Relaxed structures: P-4m2 InGaSb2(100) [zincblende (110)] on P-6c2 BaTiSi3O9(0001)

5 cells of InGaSb2(100) on 4 of BaTiSi3O9(0001), with [001] along [11-20]; the film is strained by +3.8% and +3.4% in the plane and −2.1% along its normal. The learned potential PET-MAD placed the film on the substrate, for up to three pairs of terminations. DFT then relaxed up to 6 Å on each side of the interface, with the rest of the substrate held and the rest of the film rigid, and the same atoms of each slab alone.

The interface (Ba16Ga25In25O144Sb50Si48Ti16), relaxed in r2SCAN+rVV10:
324
Lattice="6.6303 0 0 0 22.9682 0 0 0 53.76" pbc="T T F"
O 0.814 4.383 6.935
O 3.554 8.343 6.867
O 2.045 10.373 6.902
O 0.814 15.868 6.935
O 3.554 19.827 6.867
O 2.045 21.858 6.902
O 0.05 8.93 7.123
O 0.05 20.414 7.123
O 4.035 0.844 7.288
O 5.469 6.7 7.274
O 4.035 12.328 7.288
O 5.469 18.184 7.274
O 1.56 1.617 7.358
O 3.432 3.437 7.405
Si 1.844 8.667 7.398
O 1.56 13.101 7.358
O 3.432 14.921 7.405
Si 1.844 20.151 7.398
O 1.502 6.851 7.523
Si 5.13 8.36 7.457
O 1.502 18.335 7.523
Si 5.13 19.844 7.457
Si 2.491 0.216 7.668
Si 1.742 3.242 7.68
Si 0.216 5.853 7.651
Si 2.491 11.7 7.668
Si 1.742 14.726 7.68
Si 0.216 17.337 7.651
Si 4.442 2.274 7.857
Si 4.442 13.758 7.857
O 5.651 2.464 8.798
O 5.651 13.948 8.798
O 4.833 9.119 8.93
O 4.833 20.603 8.93
O 2.113 8.742 9.019
O 2.113 20.226 9.019
O 6.265 5.265 9.06
O 6.265 16.749 9.06
O 1.713 3.599 9.233
O 2.567 11.393 9.24
O 1.713 15.083 9.233
O 2.567 22.877 9.24
Ba 3.454 5.965 9.668
Ba 3.454 17.449 9.668
Ti 3.322 9.61 10.12
Ba 0.005 11.218 10.055
Ti 3.322 21.094 10.12
Ba 0.005 22.702 10.055
Ti 0.069 3.872 10.27
Ti 0.069 15.356 10.27
O 5.024 3.901 11.206
O 4.02 8.14 11.242
O 4.236 10.914 11.247
O 5.024 15.386 11.206
O 4.02 19.624 11.242
O 4.236 22.398 11.247
O 0.674 2.356 11.274
O 0.936 5.13 11.302
O 1.758 9.71 11.319
O 0.674 13.84 11.274
O 0.936 16.614 11.302
O 1.758 21.194 11.319
Si 3.813 0.252 12.579
O 2.268 0.796 12.579
O 4.807 1.566 12.579
Si 1.627 2.313 12.579
Si 4.505 3.176 12.579
O 2.871 3.38 12.579
Si 0.498 5.994 12.579
O 5.583 6.538 12.579
O 1.492 7.308 12.579
Si 4.942 8.056 12.579
Si 1.19 8.918 12.579
O 6.186 9.122 12.579
Si 3.813 11.736 12.579
O 2.268 12.28 12.579
O 4.807 13.05 12.579
Si 1.627 13.798 12.579
Si 4.505 14.66 12.579
O 2.871 14.864 12.579
Si 0.498 17.478 12.579
O 5.583 18.022 12.579
O 1.492 18.792 12.579
Si 4.942 19.54 12.579
Si 1.19 20.402 12.579
O 6.186 20.606 12.579
O 0.747 2.409 13.921
O 5.028 3.89 13.921
O 0.855 5.185 13.921
O 4.062 8.151 13.921
O 1.713 9.633 13.921
O 4.171 10.927 13.921
O 0.747 13.893 13.921
O 5.028 15.375 13.921
O 0.855 16.669 13.921
O 4.062 19.635 13.921
O 1.713 21.117 13.921
O 4.171 22.411 13.921
Ba 0 0 15.025
Ti 0 3.828 15.025
Ba 3.315 5.742 15.025
Ti 3.315 9.57 15.025
Ba 0 11.484 15.025
Ti 0 15.312 15.025
Ba 3.315 17.226 15.025
Ti 3.315 21.054 15.025
O 5.883 2.409 16.129
O 1.603 3.89 16.129
O 5.775 5.185 16.129
O 2.568 8.151 16.129
O 4.918 9.633 16.129
O 2.46 10.927 16.129
O 5.883 13.893 16.129
O 1.603 15.375 16.129
O 5.775 16.669 16.129
O 2.568 19.635 16.129
O 4.918 21.117 16.129
O 2.46 22.411 16.129
Si 2.817 0.252 17.471
O 4.362 0.796 17.471
O 1.823 1.566 17.471
Si 5.003 2.313 17.471
Si 2.125 3.176 17.471
O 3.76 3.38 17.471
Si 6.132 5.994 17.471
O 1.047 6.538 17.471
O 5.138 7.308 17.471
Si 1.688 8.056 17.471
Si 5.44 8.918 17.471
O 0.445 9.122 17.471
Si 2.817 11.736 17.471
O 4.362 12.28 17.471
O 1.823 13.05 17.471
Si 5.003 13.798 17.471
Si 2.125 14.66 17.471
O 3.76 14.864 17.471
Si 6.132 17.478 17.471
O 1.047 18.022 17.471
O 5.138 18.792 17.471
Si 1.688 19.54 17.471
Si 5.44 20.402 17.471
O 0.445 20.606 17.471
O 5.883 2.409 18.813
O 1.603 3.89 18.813
O 5.775 5.185 18.813
O 2.568 8.151 18.813
O 4.918 9.633 18.813
O 2.46 10.927 18.813
O 5.883 13.893 18.813
O 1.603 15.375 18.813
O 5.775 16.669 18.813
O 2.568 19.635 18.813
O 4.918 21.117 18.813
O 2.46 22.411 18.813
Ba 0 0 19.918
Ti 0 3.828 19.918
Ba 3.315 5.742 19.918
Ti 3.315 9.57 19.918
Ba 0 11.484 19.918
Ti 0 15.312 19.918
Ba 3.315 17.226 19.918
Ti 3.315 21.054 19.918
O 0.711 2.343 20.947
O 4.159 8.065 20.88
O 5.006 3.901 20.979
O 5.005 15.364 21.009
O 4.063 19.618 21.03
O 1.756 21.097 21.045
O 4.16 10.915 21.089
O 0.709 13.878 21.075
O 0.863 16.666 21.087
O 4.153 22.393 21.053
O 0.827 5.089 21.195
O 1.813 9.6 21.163
O 2.818 3.385 22.21
O 4.771 1.57 22.319
Si 1.576 2.335 22.297
Si 4.431 3.162 22.266
Si 4.967 8.026 22.252
O 6.201 9.09 22.288
Si 4.465 14.647 22.331
O 2.841 14.871 22.329
O 5.595 18.042 22.35
Si 5.024 19.574 22.297
O 6.236 20.651 22.291
Si 3.772 0.259 22.372
O 2.227 0.813 22.377
Si 1.185 8.863 22.436
Si 3.789 11.73 22.423
O 4.786 13.046 22.418
Si 1.58 13.827 22.431
Si 0.495 17.459 22.437
Si 1.228 20.421 22.393
Si 0.491 5.935 22.521
O 5.581 6.511 22.463
O 1.49 7.252 22.465
O 2.245 12.294 22.474
O 1.502 18.799 22.476
O 3.994 8.223 23.505
O 0.687 2.534 23.602
O 4.859 3.874 23.647
O 4.935 15.404 23.671
O 4.256 19.721 23.712
O 1.716 21.203 23.722
O 4.152 22.474 23.739
O 4.172 10.94 23.789
O 0.749 13.984 23.792
O 0.775 16.69 23.813
O 1.554 9.531 23.88
O 0.783 5.236 23.961
Ba 3.263 17.36 24.418
Ba 0.003 0.206 24.626
Ti 3.252 9.497 24.714
Ti 3.349 20.962 24.733
Ti 6.31 3.805 24.807
Ba 3.4 5.887 24.791
Ba 6.606 11.746 24.77
Ti 6.298 15.389 24.952
O 2.594 19.645 25.747
O 6.221 2.357 25.932
O 5.782 13.906 25.942
O 3.49 8.232 25.993
O 5.555 16.695 25.957
O 5.341 4.724 26.075
Sb 2.91 1.369 26.75
Sb 2.939 11.292 26.957
Sb 2.599 15.36 27.102
Ga 4.457 22.067 27.092
Ga 4.94 3.093 27.155
Ga 4.501 13.546 27.313
Ga 4.577 17.118 27.557
Sb 3.306 19.672 27.689
Ga 3.626 8.79 27.824
Sb 3.01 6.252 28.545
In 0.292 6.185 29.037
In 1.451 1.464 29.156
Sb 5.945 8.778 29.206
Sb 6.124 22.265 29.203
In 1.234 10.941 29.256
In 1.028 19.877 29.348
Sb 6.025 13.121 29.449
Sb 6.087 3.566 29.472
In 1.231 15.257 29.531
Sb 6.153 17.491 29.595
Sb 3.155 6.166 31.394
Sb 3.012 1.469 31.51
Ga 4.57 8.539 31.521
Sb 2.973 10.762 31.495
Sb 2.996 19.943 31.466
Ga 4.58 22.201 31.473
Ga 4.467 3.749 31.587
Ga 4.475 13.018 31.605
Sb 3.065 15.317 31.611
Ga 4.443 17.648 31.623
In 1.195 1.546 33.697
Sb 6.108 3.845 33.695
In 1.195 6.14 33.697
Sb 6.108 8.439 33.695
In 1.195 10.733 33.697
Sb 6.108 13.033 33.695
In 1.195 15.327 33.697
Sb 6.108 17.626 33.695
In 1.195 19.921 33.697
Sb 6.108 22.22 33.695
Sb 3.017 1.548 35.872
Ga 4.522 3.845 35.871
Sb 3.017 6.141 35.872
Ga 4.522 8.438 35.871
Sb 3.017 10.735 35.872
Ga 4.522 13.032 35.871
Sb 3.017 15.329 35.872
Ga 4.522 17.625 35.871
Sb 3.017 19.922 35.872
Ga 4.522 22.219 35.871
In 1.195 1.546 38.048
Sb 6.108 3.845 38.045
In 1.195 6.14 38.048
Sb 6.108 8.439 38.045
In 1.195 10.733 38.048
Sb 6.108 13.033 38.045
In 1.195 15.327 38.048
Sb 6.108 17.626 38.045
In 1.195 19.921 38.048
Sb 6.108 22.22 38.045
Sb 3.017 1.548 40.222
Ga 4.522 3.845 40.221
Sb 3.017 6.141 40.222
Ga 4.522 8.438 40.221
Sb 3.017 10.735 40.222
Ga 4.522 13.032 40.221
Sb 3.017 15.329 40.222
Ga 4.522 17.625 40.221
Sb 3.017 19.922 40.222
Ga 4.522 22.219 40.221
In 1.195 1.546 42.398
Sb 6.108 3.845 42.396
In 1.195 6.14 42.398
Sb 6.108 8.439 42.396
In 1.195 10.733 42.398
Sb 6.108 13.033 42.396
In 1.195 15.327 42.398
Sb 6.108 17.626 42.396
In 1.195 19.921 42.398
Sb 6.108 22.22 42.396
Sb 3.075 1.545 44.572
Ga 4.559 3.842 44.612
Sb 3.075 6.139 44.572
Ga 4.559 8.436 44.612
Sb 3.075 10.732 44.572
Ga 4.559 13.029 44.612
Sb 3.075 15.326 44.572
Ga 4.559 17.623 44.612
Sb 3.075 19.92 44.572
Ga 4.559 22.217 44.612
In 0.753 1.54 46.144
In 0.753 6.134 46.144
In 0.753 10.727 46.144
In 0.753 15.321 46.144
In 0.753 19.915 46.144
Sb 5.955 3.835 46.892
Sb 5.955 8.429 46.892
Sb 5.955 13.023 46.892
Sb 5.955 17.616 46.892
Sb 5.955 22.21 46.892
